Relaxed structures from a DFT study of a vacancy of O next to a vacancy of O in GeO2 (P3121)

They can include metastable forms, forms that only their symmetry keeps from distorting, and reference structures, such as a clean host or a free molecule. Many lattices were held, and may come from another functional. Learned potentials proposed many of the starting structures, and made any amorphous part.

A supercell with the defect (42 Ge and 82 O atoms, charge +1, net moment 1 μB), relaxed in HSE06:
124
Lattice="-2.4936 4.3191 -11.3491 12.4682 -4.3191 0 -9.9746 -8.6383 0" pbc="T T T"
Ge 1.342 -6.251 -11.332
Ge -3.701 -6.247 -11.332
Ge 1.289 2.387 -11.335
O 0.725 -4.7 -10.858
O -6.769 -0.364 -10.88
O -1.717 -0.366 -10.875
O 3.221 -0.413 -10.901
O -9.281 -4.699 -10.829
O -4.261 -4.684 -10.832
O -3.635 1.429 -10.127
O -4 -7.315 -9.976
O -1.276 -2.96 -9.992
O 3.734 -2.954 -9.966
O -6.276 -2.938 -10.001
O 1.219 -7.286 -9.929
O 1.253 1.345 -9.932
Ge 4.751 -4.272 -9.479
Ge -5.23 -4.205 -9.464
Ge -0.232 -4.242 -9.478
Ge 2.255 -0.007 -9.515
Ge -2.724 0.087 -9.515
Ge -10.202 -4.258 -9.418
O -3.761 -1.206 -8.974
O 3.736 -5.57 -8.927
O -6.266 -5.493 -8.893
O -1.248 -5.543 -8.921
O 1.247 -1.278 -8.917
O -1.229 3.047 -8.933
O 5.985 -1.083 -8.618
Ge -3.513 -8.077 -8.534
O 3.338 0.432 -8.195
O -9.178 -3.869 -8.071
O 0.777 -3.879 -8.106
O 5.789 -3.854 -8.14
O -4.202 -3.821 -8.118
O -1.732 0.446 -8.12
O -1.869 -8.04 -8.025
Ge -6.2 -6.643 -7.619
Ge 3.911 -6.644 -7.569
Ge 1.397 -2.354 -7.553
Ge -3.585 -2.271 -7.605
Ge -1.093 1.961 -7.573
Ge -1.043 -6.57 -7.544
Ge 6.305 -2.361 -7.447
O -4.411 -7.012 -7.211
O -6.91 -2.564 -7.079
O -1.947 -2.528 -7.091
O 7.985 -2.545 -7.059
O 0.554 -6.956 -7.034
O 3.039 -2.589 -7.036
O 0.552 1.719 -7.046
O 0.541 -10.361 -6.193
O 3.056 -6.033 -6.178
O -1.969 -5.923 -6.202
O -4.434 -1.672 -6.202
O 0.547 -1.727 -6.167
O -6.925 -6.148 -6.14
O 5.489 -1.816 -6.008
Ge -3.562 -6.289 -5.673
Ge 1.426 -6.301 -5.655
Ge 6.396 -6.25 -5.685
Ge 8.877 -1.966 -5.674
Ge -1.107 -1.946 -5.678
Ge -8.601 -6.334 -5.624
Ge 3.812 -2.014 -5.58
O -4.381 -4.837 -5.265
O 0.73 -4.78 -5.206
O -1.729 -9.069 -5.148
O 3.27 -9.106 -5.116
O 5.741 -4.734 -5.149
O 3.17 -0.487 -5.072
O -1.7 -0.411 -5.12
O -3.787 -7.429 -4.404
O -1.287 -3.068 -4.357
O -8.778 -7.384 -4.257
O 1.26 -7.379 -4.301
O 3.636 -3.116 -4.252
O -6.24 -3.029 -4.343
O 8.721 -3.034 -4.309
Ge -2.74 -8.692 -3.781
Ge 2.259 -8.69 -3.754
Ge -5.266 -4.359 -3.815
Ge -0.251 -4.358 -3.825
Ge 4.722 -4.384 -3.775
Ge 9.729 -4.347 -3.774
Ge 2.177 -0.074 -3.694
O -1.29 -5.67 -3.328
O 3.743 -5.73 -3.29
O 8.695 -5.653 -3.291
O -6.301 -5.642 -3.276
O 6.185 -1.328 -3.26
O 1.195 -9.958 -3.211
O 1.104 -1.308 -3.128
O -4.208 -3.958 -2.495
O 0.777 -3.987 -2.479
O 3.238 -8.293 -2.371
O -6.767 -8.249 -2.366
O -1.791 -8.227 -2.403
O 5.689 -3.937 -2.394
O 10.664 -3.933 -2.354
Ge -6.157 -6.697 -1.891
Ge -1.148 -6.684 -1.916
Ge 3.865 -6.748 -1.884
Ge -3.606 -2.418 -1.929
Ge 6.288 -2.391 -1.884
Ge 1.32 -11.033 -1.846
Ge 1.134 -2.424 -1.75
O 5.51 -6.978 -1.379
O -4.501 -6.898 -1.404
O 0.488 -6.927 -1.383
O -1.967 -2.653 -1.434
O 2.951 -11.296 -1.302
O 7.931 -2.593 -1.348
O 2.808 -2.607 -1.249
O 8.011 -6.071 -0.557
O -2 -6.005 -0.556
O 3.011 -6.05 -0.535
O -6.999 -6.027 -0.52
O 5.411 -1.713 -0.544
O 0.463 -10.466 -0.429
Ge -0.87 -1.909 -0.243
Ge 6.369 -6.272 -0.039
Ge -3.645 -6.216 -0.049
Ge 1.357 -6.238 -0.037
